Relaxed surfaces of TiWO4 (P2/m)

Miller indices refer to the conventional cell with roughly a = 4.7 Å, b = 3.1 Å, c = 14.2 Å, beta = 90.0°. A slab's termination, or an adsorbate's site, needn't be the most stable one. Unless it was free, the lattice is the bulk crystal's, which may come from another functional.

A (10-3) slab with H added as an adsorbate (1 H, 72 O, 18 Ti and 18 W atoms, net moment 1 μB), relaxed in r2SCAN+U with the first 34 atoms held:
109
Lattice="5.984 0 0 -0.0102 19.9016 0 0 0 24.3621" pbc="T T F"
O 1.424 9.672 6.284
O 4.419 9.684 6.254
O 1.417 16.707 6.293
O 4.584 16.672 6.32
O 1.476 3.276 6.404
O 4.463 3.282 6.408
O 2.94 11.789 7.08
W 2.969 9.767 7.292
O 5.966 1.208 7.429
O 5.949 11.764 7.427
W 4.41 13.189 7.424
O 2.948 14.671 7.354
W 0.02 16.552 7.427
O 2.98 1.214 7.459
Ti 2.954 3.225 7.46
Ti 5.95 3.223 7.452
O 2.958 5.287 7.545
O 5.95 5.298 7.511
O 2.938 7.726 7.486
W 1.495 13.181 7.46
O 5.957 14.658 7.466
O 5.97 18.648 7.481
O 2.964 18.66 7.468
O 5.938 7.744 7.577
W 5.958 9.814 7.622
W 2.992 16.611 7.636
Ti 1.478 0.007 7.781
Ti 1.46 6.478 7.823
Ti 4.456 6.478 7.813
Ti 4.469 19.894 7.774
O 1.489 3.243 8.935
O 4.502 3.235 8.935
O 4.386 9.828 8.925
O 1.62 9.882 8.923
O 1.329 16.643 8.917
O 4.538 16.665 8.885
O 1.425 13.372 9.438
O 4.454 13.376 9.414
O 4.512 0.002 9.55
O 1.457 0.009 9.554
O 1.457 6.536 9.634
O 4.454 6.546 9.622
Ti 1.492 3.211 10.803
Ti 4.486 3.2 10.789
W -0.006 13.355 10.793
W 3.001 13.403 10.778
O 2.996 1.971 10.892
O 3.011 4.537 10.908
W 1.562 9.948 10.927
W 4.417 9.941 10.936
O 5.953 11.32 10.885
O 2.989 11.422 10.87
O 5.948 15.325 10.94
O 2.96 15.365 10.871
O 2.967 17.911 10.888
O 5.953 17.876 10.939
Ti 2.977 19.894 10.912
Ti 5.964 19.898 10.921
O 0.007 2.027 10.965
O 0.008 4.56 10.956
O 2.996 8.48 10.991
O 0.013 8.554 10.993
Ti 1.463 16.686 11.042
W 2.98 6.484 11.063
W 5.96 6.538 11.068
Ti 4.483 16.681 11.057
O 1.524 13.355 12.218
O 4.5 13.363 12.221
O 1.461 19.886 12.28
O 4.492 19.895 12.284
O 1.541 6.52 12.42
O 4.51 6.508 12.433
O 1.636 3.245 12.915
O 4.412 3.225 12.948
O 1.573 10.021 12.935
O 4.457 16.648 12.909
O 1.485 16.657 12.909
O 4.345 10.018 12.965
Ti 1.505 13.414 14.029
Ti 4.508 13.432 14.032
Ti 4.488 0.004 14.06
Ti 1.487 19.888 14.053
W 5.961 3.288 14.195
O 2.982 1.253 14.349
W -0.002 10.106 14.341
O 0.007 12.194 14.312
O 3.038 12.162 14.324
O 0.023 14.623 14.318
O 2.995 14.61 14.334
O 0.004 1.241 14.379
W 2.944 3.337 14.408
O 2.982 5.228 14.35
W 1.469 6.72 14.403
W 4.526 6.696 14.426
Ti 0.009 16.674 14.39
Ti 2.995 16.667 14.391
O 2.988 18.693 14.395
O 5.971 18.688 14.385
O 0.019 5.233 14.457
W 2.948 10.097 14.454
O 3.021 8.143 14.6
O -0.005 8.063 14.857
O 1.493 16.638 15.444
O 4.488 16.627 15.439
O 1.547 3.196 15.546
O 4.369 3.236 15.513
O 1.619 10.307 15.646
O 4.448 10.196 15.828
H 4.516 9.447 16.433

A (10-3) slab with H added as an adsorbate (1 H, 72 O, 18 Ti and 18 W atoms, net moment 1 μB), relaxed in r2SCAN+U with the first 34 atoms held:
109
Lattice="5.984 0 0 -0.0102 19.9016 0 0 0 24.3621" pbc="T T F"
O 1.424 9.672 6.284
O 4.419 9.684 6.254
O 1.417 16.707 6.293
O 4.584 16.672 6.32
O 1.476 3.276 6.404
O 4.463 3.282 6.408
O 2.94 11.789 7.08
W 2.969 9.767 7.292
O 5.966 1.208 7.429
O 5.949 11.764 7.427
W 4.41 13.189 7.424
O 2.948 14.671 7.354
W 0.02 16.552 7.427
O 2.98 1.214 7.459
Ti 2.954 3.225 7.46
Ti 5.95 3.223 7.452
O 2.958 5.287 7.545
O 5.95 5.298 7.511
O 2.938 7.726 7.486
W 1.495 13.181 7.46
O 5.957 14.658 7.466
O 5.97 18.648 7.481
O 2.964 18.66 7.468
O 5.938 7.744 7.577
W 5.958 9.814 7.622
W 2.992 16.611 7.636
Ti 1.478 0.007 7.781
Ti 1.46 6.478 7.823
Ti 4.456 6.478 7.813
Ti 4.469 19.894 7.774
O 1.489 3.243 8.935
O 4.502 3.235 8.935
O 4.386 9.828 8.925
O 1.62 9.882 8.923
O 1.349 16.655 8.929
O 4.549 16.681 8.884
O 1.42 13.418 9.427
O 4.445 13.4 9.415
O 4.506 0 9.549
O 1.468 0.003 9.557
O 1.46 6.533 9.638
O 4.45 6.548 9.617
Ti 1.492 3.225 10.809
Ti 4.492 3.212 10.79
O 2.995 11.42 10.839
W 0.002 13.339 10.803
W 2.975 13.411 10.797
Ti 2.99 0.01 10.907
Ti 5.982 0.006 10.925
O 2.996 1.973 10.894
O 3.015 4.535 10.904
W 4.396 9.947 10.942
W 1.573 9.954 10.932
O 5.961 11.327 10.872
O 2.981 15.405 10.874
Ti 1.453 16.684 10.909
O -0.009 17.892 10.946
O 2.968 17.916 10.893
O 0.011 2.023 10.962
O -0.001 4.559 10.951
O 2.977 8.462 11.002
O 0.003 8.573 10.993
O 5.962 15.356 10.951
W 2.986 6.489 11.066
W 5.95 6.549 11.065
Ti 4.48 16.682 11.062
O 1.542 13.373 12.194
O 4.497 13.383 12.215
O 1.479 19.878 12.276
O 4.487 19.884 12.264
O 1.509 6.481 12.409
O 4.524 6.508 12.443
O 1.651 3.268 12.925
O 4.355 10.027 12.943
O 1.588 10.068 12.937
O 4.486 16.696 12.948
O 4.407 3.226 12.957
O 1.501 16.68 12.954
Ti 4.497 0.007 14.043
Ti 4.513 13.432 14.02
Ti 1.518 13.429 14.13
Ti 1.497 19.899 14.051
W 5.972 3.329 14.201
W 5.976 10.129 14.233
O 5.913 12.144 14.259
O 3.093 14.724 14.311
Ti 0.111 16.65 14.321
Ti 2.949 16.624 14.269
O 0.01 1.244 14.354
O 2.993 1.246 14.35
W 2.965 3.342 14.416
O 2.998 5.226 14.427
O 0.014 5.271 14.406
W 1.528 6.739 14.385
W 4.48 6.744 14.43
O 3.049 12.212 14.418
O 5.968 14.668 14.37
O -0.008 18.686 14.416
O 3.009 18.696 14.414
O 0.014 8.153 14.464
W 2.997 10.155 14.589
O 2.997 8.13 14.778
O 1.51 16.658 15.449
O 1.549 3.178 15.538
O 4.386 3.217 15.526
O 4.501 10.202 15.608
O 1.504 10.266 15.594
O 4.505 16.673 15.571
H 4.492 17.324 16.278

A (10-3) slab with H added as an adsorbate (1 H, 72 O, 18 Ti and 18 W atoms, net moment 3 μB), relaxed in r2SCAN+U with the first 34 atoms held:
109
Lattice="5.984 0 0 -0.0102 19.9016 0 0 0 24.3621" pbc="T T F"
O 1.424 9.672 6.284
O 4.419 9.684 6.254
O 1.417 16.707 6.293
O 4.584 16.672 6.32
O 1.476 3.276 6.404
O 4.463 3.282 6.408
O 2.94 11.789 7.08
W 2.969 9.767 7.292
O 5.966 1.208 7.429
O 5.949 11.764 7.427
W 4.41 13.189 7.424
O 2.948 14.671 7.354
W 0.02 16.552 7.427
O 2.98 1.214 7.459
Ti 2.954 3.225 7.46
Ti 5.95 3.223 7.452
O 2.958 5.287 7.545
O 5.95 5.298 7.511
O 2.938 7.726 7.486
W 1.495 13.181 7.46
O 5.957 14.658 7.466
O 5.97 18.648 7.481
O 2.964 18.66 7.468
O 5.938 7.744 7.577
W 5.958 9.814 7.622
W 2.992 16.611 7.636
Ti 1.478 0.007 7.781
Ti 1.46 6.478 7.823
Ti 4.456 6.478 7.813
Ti 4.469 19.894 7.774
O 1.489 3.243 8.935
O 4.502 3.235 8.935
O 4.386 9.828 8.925
O 1.62 9.882 8.923
O 1.357 16.668 8.936
O 4.545 16.682 8.896
O 1.508 13.432 9.42
O 4.437 13.424 9.4
O 4.514 0.008 9.548
O 1.454 0.009 9.556
O 1.466 6.531 9.632
O 4.448 6.554 9.627
Ti 1.492 3.231 10.803
Ti 4.488 3.211 10.786
W 2.994 13.408 10.777
W 5.956 13.354 10.81
Ti 2.988 0.004 10.915
Ti 5.977 0.021 10.925
O 2.997 1.979 10.897
O 3.019 4.539 10.912
O 0.008 4.558 10.949
W 4.406 9.946 10.946
W 1.569 9.958 10.925
O 5.941 11.248 10.862
O 2.981 11.448 10.874
O 2.972 15.41 10.928
Ti 1.442 16.683 10.894
O 2.969 17.933 10.912
O 0.013 2.038 10.981
O 2.986 8.482 11.01
O 0.023 8.552 10.994
O 5.959 15.422 10.959
O 5.962 17.91 10.981
W 2.983 6.488 11.067
W 5.963 6.556 11.063
Ti 4.489 16.684 11.069
O 1.524 13.389 12.243
O 1.474 0.01 12.292
O 4.503 0.005 12.288
O 4.45 13.385 12.275
O 1.533 6.498 12.418
O 4.53 6.496 12.435
O 1.656 3.276 12.932
O 4.404 3.233 12.967
O 4.329 10.042 12.973
O 1.56 10.077 12.958
O 1.488 16.693 12.979
O 4.465 16.682 13.002
Ti 1.504 13.443 14.029
Ti 4.49 13.444 14.047
Ti 1.494 0.028 14.059
Ti 4.491 0.014 14.059
W 5.971 3.336 14.204
W -0.004 10.126 14.273
O 0.024 12.198 14.296
O 0.011 14.668 14.349
O 2.986 14.679 14.341
Ti 0.081 16.684 14.316
Ti 2.906 16.685 14.288
O 2.988 1.252 14.372
O 5.981 1.254 14.373
W 2.964 3.352 14.42
O 3.002 5.236 14.43
O 0.023 5.276 14.412
W 1.532 6.744 14.396
W 4.491 6.747 14.411
O 3.007 12.221 14.402
O 2.986 18.692 14.404
O 5.971 18.69 14.404
O 0.018 8.153 14.507
W 2.984 10.156 14.568
O 3.025 8.142 14.752
O 1.549 3.19 15.544
O 4.383 3.229 15.532
O 1.485 16.675 15.47
O 1.556 10.243 15.633
O 4.54 10.267 15.596
O 4.478 16.647 15.565
H 4.474 16.896 16.491

A (10-3) slab with H added as an adsorbate (1 H, 72 O, 18 Ti and 18 W atoms, net moment 3 μB), relaxed in r2SCAN+U with the first 34 atoms held:
109
Lattice="5.984 0 0 -0.0102 19.9016 0 0 0 24.3621" pbc="T T F"
O 1.424 9.672 6.284
O 4.419 9.684 6.254
O 1.417 16.707 6.293
O 4.584 16.672 6.32
O 1.476 3.276 6.404
O 4.463 3.282 6.408
O 2.94 11.789 7.08
W 2.969 9.767 7.292
O 5.966 1.208 7.429
O 5.949 11.764 7.427
W 4.41 13.189 7.424
O 2.948 14.671 7.354
W 0.02 16.552 7.427
O 2.98 1.214 7.459
Ti 2.954 3.225 7.46
Ti 5.95 3.223 7.452
O 2.958 5.287 7.545
O 5.95 5.298 7.511
O 2.938 7.726 7.486
W 1.495 13.181 7.46
O 5.957 14.658 7.466
O 5.97 18.648 7.481
O 2.964 18.66 7.468
O 5.938 7.744 7.577
W 5.958 9.814 7.622
W 2.992 16.611 7.636
Ti 1.478 0.007 7.781
Ti 1.46 6.478 7.823
Ti 4.456 6.478 7.813
Ti 4.469 19.894 7.774
O 1.489 3.243 8.935
O 4.502 3.235 8.935
O 4.386 9.828 8.925
O 1.62 9.882 8.923
O 1.329 16.645 8.918
O 4.538 16.666 8.886
O 1.427 13.385 9.438
O 4.45 13.381 9.413
O 4.509 0.003 9.55
O 1.454 0.01 9.554
O 1.464 6.535 9.636
O 4.452 6.548 9.622
Ti 1.491 3.217 10.803
Ti 4.484 3.203 10.788
W 2.999 13.394 10.779
W 5.972 13.364 10.79
Ti 5.972 0 10.921
O 2.994 1.972 10.894
O 3.013 4.544 10.912
W 1.532 9.95 10.94
W 4.441 9.945 10.939
O 5.957 11.344 10.857
O 2.989 11.413 10.893
O 5.942 15.333 10.941
O 2.957 15.362 10.875
O 2.962 17.912 10.89
O 5.95 17.878 10.941
Ti 2.974 19.898 10.912
O 0.007 2.029 10.97
O 0.005 4.555 10.952
O 0.004 8.538 10.97
O 3.001 8.497 11.022
Ti 1.46 16.686 11.039
W 2.988 6.497 11.066
W 5.957 6.535 11.066
Ti 4.478 16.683 11.055
O 1.515 13.365 12.22
O 4.495 13.362 12.228
O 1.458 19.887 12.281
O 4.488 19.896 12.285
O 1.534 6.511 12.415
O 4.524 6.508 12.443
O 1.637 3.256 12.92
O 1.508 10.015 12.918
O 4.452 16.648 12.911
O 1.477 16.653 12.91
O 4.404 3.225 12.954
O 4.5 10.046 12.968
Ti 1.505 13.424 14.023
Ti 4.492 13.426 14.037
Ti 4.486 0.008 14.06
Ti 1.478 19.892 14.053
W 5.955 3.307 14.197
O -0.007 12.162 14.308
O 3.01 12.166 14.321
O 0.01 14.604 14.33
O 2.987 14.607 14.329
O 5.983 1.244 14.37
O 2.976 1.251 14.355
W 2.941 3.328 14.413
O 2.98 5.222 14.382
O 0.007 5.252 14.432
W 1.492 6.726 14.391
W 4.481 6.712 14.43
W 0.03 10.122 14.408
W 2.976 10.116 14.42
Ti 0.004 16.675 14.389
Ti 2.992 16.68 14.387
O 2.982 18.692 14.395
O 5.965 18.687 14.388
O -0.004 8.128 14.639
O 3.004 8.145 14.654
O 1.487 16.632 15.441
O 4.481 16.622 15.437
O 1.537 3.194 15.546
O 4.367 3.232 15.518
O 1.496 10.255 15.687
O 4.504 10.322 15.873
H 4.512 9.76 16.651

A (10-3) slab with H added as an adsorbate (1 H, 72 O, 18 Ti and 18 W atoms, net moment 1 μB), relaxed in r2SCAN+U with the first 34 atoms held:
109
Lattice="5.984 0 0 -0.0102 19.9016 0 0 0 24.3621" pbc="T T F"
O 1.424 9.672 6.284
O 4.419 9.684 6.254
O 1.417 16.707 6.293
O 4.584 16.672 6.32
O 1.476 3.276 6.404
O 4.463 3.282 6.408
O 2.94 11.789 7.08
W 2.969 9.767 7.292
O 5.966 1.208 7.429
O 5.949 11.764 7.427
W 4.41 13.189 7.424
O 2.948 14.671 7.354
W 0.02 16.552 7.427
O 2.98 1.214 7.459
Ti 2.954 3.225 7.46
Ti 5.95 3.223 7.452
O 2.958 5.287 7.545
O 5.95 5.298 7.511
O 2.938 7.726 7.486
W 1.495 13.181 7.46
O 5.957 14.658 7.466
O 5.97 18.648 7.481
O 2.964 18.66 7.468
O 5.938 7.744 7.577
W 5.958 9.814 7.622
W 2.992 16.611 7.636
Ti 1.478 0.007 7.781
Ti 1.46 6.478 7.823
Ti 4.456 6.478 7.813
Ti 4.469 19.894 7.774
O 1.489 3.243 8.935
O 4.502 3.235 8.935
O 4.386 9.828 8.925
O 1.62 9.882 8.923
O 1.348 16.648 8.933
O 4.546 16.671 8.883
O 1.424 13.414 9.433
O 4.451 13.402 9.406
O 4.513 -0.002 9.548
O 1.457 0.001 9.554
O 1.462 6.535 9.635
O 4.449 6.552 9.618
Ti 1.492 3.23 10.809
Ti 4.49 3.208 10.79
O 2.995 11.425 10.842
W -0.007 13.343 10.798
W 3.003 13.406 10.781
Ti 2.987 0.013 10.917
Ti 5.98 0.011 10.925
O 2.997 1.97 10.894
O 3.02 4.536 10.904
O 0.005 4.559 10.942
W 1.569 9.956 10.932
O 5.957 11.328 10.865
O 2.971 15.391 10.88
Ti 1.46 16.688 10.921
O 2.964 17.91 10.893
O 5.965 17.877 10.944
O 0.015 2.029 10.973
O 2.977 8.469 11.007
O 0.01 8.571 10.994
W 4.4 9.945 10.951
O 5.957 15.35 10.954
W 2.985 6.489 11.064
W 5.955 6.548 11.063
Ti 4.484 16.682 11.079
O 1.546 13.362 12.193
O 4.506 13.371 12.214
O 1.466 19.873 12.29
O 4.496 19.882 12.276
O 1.521 6.482 12.407
O 4.533 6.502 12.434
O 4.412 3.23 12.95
O 1.654 3.274 12.918
O 4.356 10.035 12.944
O 1.577 10.087 12.942
O 1.496 16.674 12.949
O 4.47 16.685 12.947
Ti 1.529 13.43 14.048
Ti 4.515 13.426 14.044
Ti 4.495 0.007 14.054
Ti 1.488 19.89 14.064
W 5.976 3.327 14.195
W 0.005 10.137 14.259
O 5.953 12.168 14.331
Ti 0.087 16.623 14.321
Ti 2.924 16.624 14.297
O 0.009 1.247 14.357
O 2.987 1.249 14.35
W 2.969 3.339 14.414
O 3.01 5.226 14.421
O 0.028 5.268 14.403
W 1.54 6.739 14.384
W 4.498 6.742 14.419
O 3.104 12.188 14.428
O 3.084 14.714 14.367
O 5.938 14.7 14.375
O 3.005 18.69 14.424
O 5.964 18.685 14.422
O 0.031 8.152 14.475
W 3 10.162 14.587
O 3.021 8.132 14.746
O 1.553 3.186 15.536
O 4.39 3.217 15.521
O 1.498 16.669 15.454
O 4.543 10.186 15.603
O 1.55 10.253 15.624
O 4.491 16.683 15.581
H 4.49 17.388 16.234

A (10-3) slab (72 O, 18 Ti and 18 W atoms, net moment 2 μB), relaxed in r2SCAN+U with the first 34 atoms held:
108
Lattice="5.984 0 0 -0.0102 19.9016 0 0 0 24.3621" pbc="T T F"
O 1.424 9.672 6.284
O 4.419 9.684 6.254
O 1.417 16.707 6.293
O 4.584 16.672 6.32
O 1.476 3.276 6.404
O 4.463 3.282 6.408
O 2.94 11.789 7.08
W 2.969 9.767 7.292
O 5.966 1.208 7.429
O 5.949 11.764 7.427
W 4.41 13.189 7.424
O 2.948 14.671 7.354
W 0.02 16.552 7.427
O 2.98 1.214 7.459
Ti 2.954 3.225 7.46
Ti 5.95 3.223 7.452
O 2.958 5.287 7.545
O 5.95 5.298 7.511
O 2.938 7.726 7.486
W 1.495 13.181 7.46
O 5.957 14.658 7.466
O 5.97 18.648 7.481
O 2.964 18.66 7.468
O 5.938 7.744 7.577
W 5.958 9.814 7.622
W 2.992 16.611 7.636
Ti 1.478 0.007 7.781
Ti 1.46 6.478 7.823
Ti 4.456 6.478 7.813
Ti 4.469 19.894 7.774
O 1.489 3.243 8.935
O 4.502 3.235 8.935
O 4.386 9.828 8.925
O 1.62 9.882 8.923
O 1.33 16.644 8.917
O 4.538 16.666 8.885
O 1.427 13.381 9.439
O 4.457 13.378 9.412
O 4.513 0.005 9.55
O 1.458 0.011 9.554
O 1.461 6.535 9.635
O 4.451 6.552 9.62
Ti 1.493 3.217 10.805
Ti 4.489 3.202 10.79
W 3.006 13.411 10.775
W 5.976 13.352 10.796
Ti 5.977 0 10.921
O 2.997 1.972 10.895
O 3.018 4.537 10.908
O 0.006 4.561 10.947
W 4.399 9.943 10.944
W 1.567 9.953 10.924
O 5.951 11.323 10.882
O 2.988 11.428 10.865
O 5.945 15.326 10.941
O 2.963 15.37 10.871
O 2.967 17.912 10.889
O 5.955 17.879 10.937
Ti 2.978 19.899 10.912
O 0.013 2.03 10.975
O 2.979 8.47 10.999
O 0.012 8.569 10.99
Ti 1.463 16.687 11.04
W 2.984 6.485 11.062
W 5.958 6.542 11.065
Ti 4.485 16.686 11.055
O 1.53 13.363 12.214
O 4.495 13.362 12.23
O 1.464 19.886 12.28
O 4.494 19.894 12.283
O 1.524 6.498 12.411
O 4.531 6.51 12.434
O 1.652 3.27 12.921
O 4.345 10.018 12.949
O 1.574 10.058 12.945
O 1.481 16.653 12.907
O 4.462 16.653 12.91
O 4.411 3.231 12.952
Ti 1.515 13.431 14.024
Ti 4.505 13.42 14.038
Ti 4.495 0.007 14.058
Ti 1.486 19.894 14.052
W 5.971 3.316 14.197
W 0.004 10.099 14.256
O 0.037 12.158 14.267
O 0.021 14.602 14.337
O 3.007 14.615 14.312
O 0.007 1.246 14.361
O 2.987 1.251 14.353
W 2.961 3.323 14.418
O 3.008 5.218 14.425
O 0.029 5.263 14.405
W 1.542 6.721 14.39
W 4.495 6.72 14.42
O 3.028 12.178 14.366
Ti 0.017 16.677 14.391
Ti 3.006 16.679 14.386
O -0.009 18.688 14.39
O 2.991 18.693 14.391
O 0.023 8.135 14.49
W 2.99 10.13 14.57
O 3.028 8.123 14.759
O 1.499 16.63 15.44
O 4.493 16.624 15.437
O 1.549 3.188 15.543
O 4.389 3.221 15.521
O 1.553 10.233 15.621
O 4.545 10.241 15.581
